Relaxed structures: MnPd10

In MnPd10, every Pd atom was replaced by Ni, Ag or Pt. Each began in the structure of MnPd10, and the atoms and the lattice relaxed within its symmetry.

MnAg10 (C2/m), held on the lattice of MnPd10, spin-polarized, relaxed in PBEsol (VASP):
{"group": "C2/m", "cell": {"a": 13.936, "b": 3.865, "c": 6.114, "beta": 105.27}, "sites": [["Ag", "4i", 0.0447, 0.5, 0.7301], ["Ag", "4i", 0.0901, 0, 0.4502], ["Ag", "4i", 0.1347, 0.5, 0.1786], ["Ag", "4i", 0.1807, 0, 0.9102], ["Ag", "4i", 0.2262, 0.5, 0.6352], ["Mn", "2a", 0, 0, 0]]}
